Relaxed structures from a DFT study of Mo(HF)(NH)F2 adsorbed on Mo/N-terminated β-Mo2N(001)

They can include metastable forms and reference structures, such as a clean host or a free molecule. Learned potentials proposed many of the starting structures, and made any amorphous part.

A slab (F3H2Mo73N37), relaxed in rev-vdW-DF2 with the first 72 atoms held:
115
Lattice="12.0037 0 0 -3.0009 9.0027 0 0 0 27.5" pbc="T T F"
Mo 1.511 1.5 6
Mo 7.512 1.5 6
Mo -1.49 4.501 6
Mo 4.511 4.501 6
Mo 1.51 7.502 6
Mo 7.512 7.502 6
N 0.01 0 6.094
N 6.012 0 6.094
N 3.011 3.001 6.094
N 9.013 3.001 6.094
N 0.01 6.002 6.094
N 6.012 6.002 6.094
Mo 4.511 1.5 6.189
Mo 10.513 1.5 6.189
Mo 1.511 4.501 6.189
Mo 7.512 4.501 6.189
Mo -1.49 7.502 6.189
Mo 4.511 7.502 6.189
Mo 3.011 0 7.997
Mo 9.013 0 7.997
Mo 0.01 3.001 7.997
Mo 6.012 3.001 7.997
Mo 3.011 6.002 7.997
Mo 9.013 6.002 7.997
N 1.511 1.5 8.091
N 7.512 1.5 8.091
N -1.49 4.501 8.091
N 4.511 4.501 8.091
N 1.51 7.502 8.091
N 7.512 7.502 8.091
Mo 0.01 0 8.185
Mo 6.012 0 8.185
Mo 3.011 3.001 8.185
Mo 9.013 3.001 8.185
Mo 0.01 6.002 8.185
Mo 6.012 6.002 8.185
Mo 4.511 1.5 9.993
Mo 10.513 1.5 9.993
Mo 1.511 4.501 9.993
Mo 7.512 4.501 9.993
Mo -1.49 7.502 9.993
Mo 4.511 7.502 9.993
N 3.011 0 10.088
N 9.013 0 10.088
N 0.01 3.001 10.088
N 6.012 3.001 10.088
N 3.011 6.002 10.088
N 9.013 6.002 10.088
Mo 1.511 1.5 10.182
Mo 7.512 1.5 10.182
Mo -1.49 4.501 10.182
Mo 4.511 4.501 10.182
Mo 1.51 7.502 10.182
Mo 7.512 7.502 10.182
Mo 0.01 0 11.99
Mo 6.012 0 11.99
Mo 3.011 3.001 11.99
Mo 9.013 3.001 11.99
Mo 0.01 6.002 11.99
Mo 6.012 6.002 11.99
N 4.511 1.5 12.084
N 10.513 1.5 12.084
N 1.511 4.501 12.084
N 7.512 4.501 12.084
N -1.49 7.502 12.084
N 4.511 7.502 12.084
Mo 3.011 0 12.178
Mo 9.013 0 12.178
Mo 0.01 3.001 12.178
Mo 6.012 3.001 12.178
Mo 3.011 6.002 12.178
Mo 9.013 6.002 12.178
N 3.004 3.007 14.043
N -0.002 6.016 14.05
N 6.022 5.986 14.048
N 3.017 8.999 14.041
N 0.007 0.002 14.055
Mo 1.512 1.528 14.136
Mo 7.516 1.469 14.128
N 9.015 2.998 14.053
Mo 4.483 4.499 14.13
Mo 1.533 7.51 14.132
Mo 4.523 1.513 14.238
Mo -1.503 4.509 14.157
Mo 7.523 7.492 14.157
Mo 10.513 1.498 14.261
Mo 1.507 4.527 14.256
Mo 7.55 4.529 14.257
Mo -1.533 7.471 14.251
Mo 4.512 7.479 14.254
Mo -0.005 2.993 15.971
Mo 9.05 3.007 16.045
Mo -0.006 5.973 16.039
Mo 2.998 5.992 15.969
Mo 6.012 6.04 16.036
Mo 9.007 5.997 15.974
Mo 6.017 9.001 15.969
Mo 8.984 8.983 16.048
Mo 3.042 0.041 16.055
Mo 5.928 0.049 16.119
Mo 3.065 2.923 16.122
Mo 5.995 2.977 16.053
N 1.439 1.513 16.248
N 7.572 1.466 16.242
N 4.494 4.551 16.246
N 1.5 7.448 16.249
N -1.502 4.511 16.353
N 7.518 7.487 16.353
H -0.022 8.992 17.8
Mo 4.503 1.491 18.091
N 5.811 2.795 18.069
F 2.994 2.876 18.217
F 2.88 8.978 18.215
H 6.272 3.27 18.855
F 3.955 0.945 19.825

A slab (F3H2Mo73N37), relaxed in rev-vdW-DF2 with the first 72 atoms held:
115
Lattice="12.0037 0 0 -3.0009 9.0027 0 0 0 27.5" pbc="T T F"
Mo 1.511 1.5 6
Mo 7.512 1.5 6
Mo -1.49 4.501 6
Mo 4.511 4.501 6
Mo 1.51 7.502 6
Mo 7.512 7.502 6
N 0.01 0 6.094
N 6.012 0 6.094
N 3.011 3.001 6.094
N 9.013 3.001 6.094
N 0.01 6.002 6.094
N 6.012 6.002 6.094
Mo 4.511 1.5 6.189
Mo 10.513 1.5 6.189
Mo 1.511 4.501 6.189
Mo 7.512 4.501 6.189
Mo -1.49 7.502 6.189
Mo 4.511 7.502 6.189
Mo 3.011 0 7.997
Mo 9.013 0 7.997
Mo 0.01 3.001 7.997
Mo 6.012 3.001 7.997
Mo 3.011 6.002 7.997
Mo 9.013 6.002 7.997
N 1.511 1.5 8.091
N 7.512 1.5 8.091
N -1.49 4.501 8.091
N 4.511 4.501 8.091
N 1.51 7.502 8.091
N 7.512 7.502 8.091
Mo 0.01 0 8.185
Mo 6.012 0 8.185
Mo 3.011 3.001 8.185
Mo 9.013 3.001 8.185
Mo 0.01 6.002 8.185
Mo 6.012 6.002 8.185
Mo 4.511 1.5 9.993
Mo 10.513 1.5 9.993
Mo 1.511 4.501 9.993
Mo 7.512 4.501 9.993
Mo -1.49 7.502 9.993
Mo 4.511 7.502 9.993
N 3.011 0 10.088
N 9.013 0 10.088
N 0.01 3.001 10.088
N 6.012 3.001 10.088
N 3.011 6.002 10.088
N 9.013 6.002 10.088
Mo 1.511 1.5 10.182
Mo 7.512 1.5 10.182
Mo -1.49 4.501 10.182
Mo 4.511 4.501 10.182
Mo 1.51 7.502 10.182
Mo 7.512 7.502 10.182
Mo 0.01 0 11.99
Mo 6.012 0 11.99
Mo 3.011 3.001 11.99
Mo 9.013 3.001 11.99
Mo 0.01 6.002 11.99
Mo 6.012 6.002 11.99
N 4.511 1.5 12.084
N 10.513 1.5 12.084
N 1.511 4.501 12.084
N 7.512 4.501 12.084
N -1.49 7.502 12.084
N 4.511 7.502 12.084
Mo 3.011 0 12.178
Mo 9.013 0 12.178
Mo 0.01 3.001 12.178
Mo 6.012 3.001 12.178
Mo 3.011 6.002 12.178
Mo 9.013 6.002 12.178
N 3.012 2.998 14.023
Mo 4.523 4.476 14.046
N 0.008 6.01 14.032
N 6.013 6 14.047
N 3.023 8.993 14.049
N 11.998 0.012 14.056
N 9.021 3.002 14.061
Mo 1.488 7.505 14.114
Mo 1.514 1.539 14.16
Mo 7.523 1.49 14.162
Mo -1.455 4.503 14.172
Mo 7.493 7.507 14.165
Mo 4.569 7.558 14.235
Mo 4.51 1.486 14.255
Mo 10.49 1.49 14.266
Mo 1.505 4.488 14.263
Mo 7.504 4.494 14.259
Mo -1.492 7.527 14.255
Mo 6.022 0.038 16.042
Mo 5.998 3.01 15.964
Mo 6.056 6.035 16.047
Mo 8.989 5.999 15.968
Mo -2.978 8.963 16.042
Mo 0.012 8.989 15.972
Mo 6.004 9.002 15.978
Mo 0.008 3.02 16.133
Mo 8.951 3.016 16.052
Mo 2.962 5.93 16.102
Mo 0.026 5.963 16.1
Mo 2.937 3.009 16.16
N 4.565 4.508 16.155
N 1.514 7.555 16.241
N 1.492 1.442 16.285
N 10.441 4.517 16.286
N 7.516 1.499 16.354
N 7.512 7.528 16.361
Mo 1.721 4.703 17.91
F -0.401 2.638 18.172
N 2.885 3.252 18.162
F 0.159 5.979 18.207
H 3.071 2.671 18.985
H 0.15 3.27 19.251
F 0.699 3.863 19.878

A slab (F3H2Mo73N37), relaxed in rev-vdW-DF2 with the first 72 atoms held:
115
Lattice="12.0037 0 0 -3.0009 9.0027 0 0 0 27.5" pbc="T T F"
Mo 1.511 1.5 6
Mo 7.512 1.5 6
Mo -1.49 4.501 6
Mo 4.511 4.501 6
Mo 1.51 7.502 6
Mo 7.512 7.502 6
N 0.01 0 6.094
N 6.012 0 6.094
N 3.011 3.001 6.094
N 9.013 3.001 6.094
N 0.01 6.002 6.094
N 6.012 6.002 6.094
Mo 4.511 1.5 6.189
Mo 10.513 1.5 6.189
Mo 1.511 4.501 6.189
Mo 7.512 4.501 6.189
Mo -1.49 7.502 6.189
Mo 4.511 7.502 6.189
Mo 3.011 0 7.997
Mo 9.013 0 7.997
Mo 0.01 3.001 7.997
Mo 6.012 3.001 7.997
Mo 3.011 6.002 7.997
Mo 9.013 6.002 7.997
N 1.511 1.5 8.091
N 7.512 1.5 8.091
N -1.49 4.501 8.091
N 4.511 4.501 8.091
N 1.51 7.502 8.091
N 7.512 7.502 8.091
Mo 0.01 0 8.185
Mo 6.012 0 8.185
Mo 3.011 3.001 8.185
Mo 9.013 3.001 8.185
Mo 0.01 6.002 8.185
Mo 6.012 6.002 8.185
Mo 4.511 1.5 9.993
Mo 10.513 1.5 9.993
Mo 1.511 4.501 9.993
Mo 7.512 4.501 9.993
Mo -1.49 7.502 9.993
Mo 4.511 7.502 9.993
N 3.011 0 10.088
N 9.013 0 10.088
N 0.01 3.001 10.088
N 6.012 3.001 10.088
N 3.011 6.002 10.088
N 9.013 6.002 10.088
Mo 1.511 1.5 10.182
Mo 7.512 1.5 10.182
Mo -1.49 4.501 10.182
Mo 4.511 4.501 10.182
Mo 1.51 7.502 10.182
Mo 7.512 7.502 10.182
Mo 0.01 0 11.99
Mo 6.012 0 11.99
Mo 3.011 3.001 11.99
Mo 9.013 3.001 11.99
Mo 0.01 6.002 11.99
Mo 6.012 6.002 11.99
N 4.511 1.5 12.084
N 10.513 1.5 12.084
N 1.511 4.501 12.084
N 7.512 4.501 12.084
N -1.49 7.502 12.084
N 4.511 7.502 12.084
Mo 3.011 0 12.178
Mo 9.013 0 12.178
Mo 0.01 3.001 12.178
Mo 6.012 3.001 12.178
Mo 3.011 6.002 12.178
Mo 9.013 6.002 12.178
N 8.995 3.01 14.044
N 6.008 6.005 14.05
N 0.001 0.001 14.06
N 3.024 2.983 14.052
Mo -1.471 4.501 14.099
N 0.02 5.995 14.054
Mo 7.509 7.526 14.125
N 3.001 8.985 14.07
Mo 1.497 1.48 14.158
Mo 7.495 1.511 14.155
Mo 10.512 1.518 14.248
Mo 1.522 4.482 14.248
Mo 4.517 4.504 14.156
Mo 7.463 4.464 14.242
Mo -1.469 7.515 14.235
Mo 1.496 7.479 14.225
Mo 4.554 1.528 14.256
Mo 4.518 7.511 14.264
Mo 9.009 0.002 15.975
Mo 0.002 2.986 15.954
Mo 3.022 3.036 16.04
Mo 6.007 3.01 15.979
Mo 9.002 2.97 16.033
Mo 3.016 6.002 15.99
Mo 5.995 5.989 16.044
Mo -0.04 8.976 15.966
Mo 6.078 0.031 16.065
Mo 9.015 6.009 16.084
Mo -0.035 6.065 16.124
Mo -2.874 8.966 16.132
N -1.464 4.439 16.207
N 7.456 7.551 16.234
N 1.547 1.551 16.292
N 4.516 4.508 16.348
N 7.513 1.533 16.356
N 1.579 7.529 16.415
H 1.083 8.071 17.88
N 9.088 6.092 18.093
Mo -1.556 7.34 18.06
F -0.056 5.973 18.251
F -2.712 8.979 18.292
F 0.424 8.494 18.548
H 8.641 5.617 18.887

A slab (F3H2Mo73N37), relaxed in rev-vdW-DF2 with the first 72 atoms held:
115
Lattice="12.0037 0 0 -3.0009 9.0027 0 0 0 27.5" pbc="T T F"
Mo 1.511 1.5 6
Mo 7.512 1.5 6
Mo -1.49 4.501 6
Mo 4.511 4.501 6
Mo 1.51 7.502 6
Mo 7.512 7.502 6
N 0.01 0 6.094
N 6.012 0 6.094
N 3.011 3.001 6.094
N 9.013 3.001 6.094
N 0.01 6.002 6.094
N 6.012 6.002 6.094
Mo 4.511 1.5 6.189
Mo 10.513 1.5 6.189
Mo 1.511 4.501 6.189
Mo 7.512 4.501 6.189
Mo -1.49 7.502 6.189
Mo 4.511 7.502 6.189
Mo 3.011 0 7.997
Mo 9.013 0 7.997
Mo 0.01 3.001 7.997
Mo 6.012 3.001 7.997
Mo 3.011 6.002 7.997
Mo 9.013 6.002 7.997
N 1.511 1.5 8.091
N 7.512 1.5 8.091
N -1.49 4.501 8.091
N 4.511 4.501 8.091
N 1.51 7.502 8.091
N 7.512 7.502 8.091
Mo 0.01 0 8.185
Mo 6.012 0 8.185
Mo 3.011 3.001 8.185
Mo 9.013 3.001 8.185
Mo 0.01 6.002 8.185
Mo 6.012 6.002 8.185
Mo 4.511 1.5 9.993
Mo 10.513 1.5 9.993
Mo 1.511 4.501 9.993
Mo 7.512 4.501 9.993
Mo -1.49 7.502 9.993
Mo 4.511 7.502 9.993
N 3.011 0 10.088
N 9.013 0 10.088
N 0.01 3.001 10.088
N 6.012 3.001 10.088
N 3.011 6.002 10.088
N 9.013 6.002 10.088
Mo 1.511 1.5 10.182
Mo 7.512 1.5 10.182
Mo -1.49 4.501 10.182
Mo 4.511 4.501 10.182
Mo 1.51 7.502 10.182
Mo 7.512 7.502 10.182
Mo 0.01 0 11.99
Mo 6.012 0 11.99
Mo 3.011 3.001 11.99
Mo 9.013 3.001 11.99
Mo 0.01 6.002 11.99
Mo 6.012 6.002 11.99
N 4.511 1.5 12.084
N 10.513 1.5 12.084
N 1.511 4.501 12.084
N 7.512 4.501 12.084
N -1.49 7.502 12.084
N 4.511 7.502 12.084
Mo 3.011 0 12.178
Mo 9.013 0 12.178
Mo 0.01 3.001 12.178
Mo 6.012 3.001 12.178
Mo 3.011 6.002 12.178
Mo 9.013 6.002 12.178
Mo 1.531 7.502 13.856
N 6.004 6.008 14.05
N -0.001 0.017 14.062
Mo 7.528 1.502 14.076
N 3.006 3.005 14.057
N 9.024 3.022 14.055
Mo 4.546 4.457 14.11
N 0.019 6.013 14.085
N 3 8.995 14.092
Mo 1.475 1.542 14.171
Mo -1.457 4.511 14.187
Mo -1.53 7.491 14.241
Mo 7.484 7.516 14.17
Mo 4.561 1.516 14.268
Mo 10.516 1.513 14.262
Mo 1.477 4.469 14.28
Mo 7.483 4.484 14.263
Mo 4.498 7.515 14.284
N 1.469 7.454 15.869
Mo 9.016 0 15.964
Mo 3.003 2.948 16.043
Mo 0.007 3.01 16.014
Mo 6.028 2.99 15.976
Mo 9.011 3.026 16.048
Mo 5.999 6.016 16.04
Mo 8.979 6.009 15.969
Mo -0.08 8.918 15.989
Mo 11.999 0.006 16.051
Mo 3.041 5.936 16.149
Mo -0.112 5.996 16.125
Mo 6.036 0.052 16.183
N 7.544 1.51 16.247
N 4.555 4.43 16.278
N 7.5 7.5 16.348
N 1.465 1.517 16.358
N 10.449 4.474 16.387
N -0.128 7.567 17.655
Mo 1.874 7.458 17.807
F 3.33 6.069 18.285
H -0.776 7.608 18.45
F 3.375 8.889 18.391
H 2.693 8.518 19.808
F 1.974 7.929 20.095

A slab (F3H2Mo73N37), relaxed in rev-vdW-DF2 with the first 72 atoms held:
115
Lattice="12.0037 0 0 -3.0009 9.0027 0 0 0 27.5" pbc="T T F"
Mo 1.511 1.5 6
Mo 7.512 1.5 6
Mo -1.49 4.501 6
Mo 4.511 4.501 6
Mo 1.51 7.502 6
Mo 7.512 7.502 6
N 0.01 0 6.094
N 6.012 0 6.094
N 3.011 3.001 6.094
N 9.013 3.001 6.094
N 0.01 6.002 6.094
N 6.012 6.002 6.094
Mo 4.511 1.5 6.189
Mo 10.513 1.5 6.189
Mo 1.511 4.501 6.189
Mo 7.512 4.501 6.189
Mo -1.49 7.502 6.189
Mo 4.511 7.502 6.189
Mo 3.011 0 7.997
Mo 9.013 0 7.997
Mo 0.01 3.001 7.997
Mo 6.012 3.001 7.997
Mo 3.011 6.002 7.997
Mo 9.013 6.002 7.997
N 1.511 1.5 8.091
N 7.512 1.5 8.091
N -1.49 4.501 8.091
N 4.511 4.501 8.091
N 1.51 7.502 8.091
N 7.512 7.502 8.091
Mo 0.01 0 8.185
Mo 6.012 0 8.185
Mo 3.011 3.001 8.185
Mo 9.013 3.001 8.185
Mo 0.01 6.002 8.185
Mo 6.012 6.002 8.185
Mo 4.511 1.5 9.993
Mo 10.513 1.5 9.993
Mo 1.511 4.501 9.993
Mo 7.512 4.501 9.993
Mo -1.49 7.502 9.993
Mo 4.511 7.502 9.993
N 3.011 0 10.088
N 9.013 0 10.088
N 0.01 3.001 10.088
N 6.012 3.001 10.088
N 3.011 6.002 10.088
N 9.013 6.002 10.088
Mo 1.511 1.5 10.182
Mo 7.512 1.5 10.182
Mo -1.49 4.501 10.182
Mo 4.511 4.501 10.182
Mo 1.51 7.502 10.182
Mo 7.512 7.502 10.182
Mo 0.01 0 11.99
Mo 6.012 0 11.99
Mo 3.011 3.001 11.99
Mo 9.013 3.001 11.99
Mo 0.01 6.002 11.99
Mo 6.012 6.002 11.99
N 4.511 1.5 12.084
N 10.513 1.5 12.084
N 1.511 4.501 12.084
N 7.512 4.501 12.084
N -1.49 7.502 12.084
N 4.511 7.502 12.084
Mo 3.011 0 12.178
Mo 9.013 0 12.178
Mo 0.01 3.001 12.178
Mo 6.012 3.001 12.178
Mo 3.011 6.002 12.178
Mo 9.013 6.002 12.178
Mo 1.48 7.505 13.889
N 0.01 -0.001 14.054
Mo 1.46 1.56 14.108
N 3.009 3.001 14.056
N 8.998 2.979 14.055
Mo 10.503 4.487 14.066
N 0.017 5.998 14.081
N 6.02 5.988 14.063
N 3.009 8.99 14.085
Mo 7.486 1.489 14.192
Mo 4.528 4.478 14.169
Mo 4.549 7.513 14.247
Mo 7.528 7.499 14.173
Mo 4.548 1.516 14.27
Mo 10.544 1.514 14.269
Mo 1.466 4.487 14.274
Mo 7.511 4.49 14.262
Mo -1.471 7.478 14.272
N 1.544 7.561 15.903
Mo 3.029 0.043 16.004
Mo 0.01 2.995 15.979
Mo 3.029 3.018 16.044
Mo 6.017 3.002 16.008
Mo 9.01 2.978 16.048
Mo 9.01 5.99 15.955
Mo 3.091 6.108 16.012
Mo -2.934 8.978 16.044
Mo 6.057 8.996 15.973
Mo 6.142 0.019 16.131
Mo 6.032 5.995 16.052
N 10.496 4.482 16.218
Mo -0.008 5.97 16.198
N 1.505 1.536 16.312
N 4.547 4.49 16.343
N 7.538 7.504 16.344
N 7.576 1.532 16.391
N 3.132 7.481 17.678
Mo 1.138 7.492 17.877
F -0.284 6.034 18.287
H 3.753 7.416 18.494
F -0.109 8.642 19.127
H 0.657 8.026 20.018
F 1.466 7.367 20.11
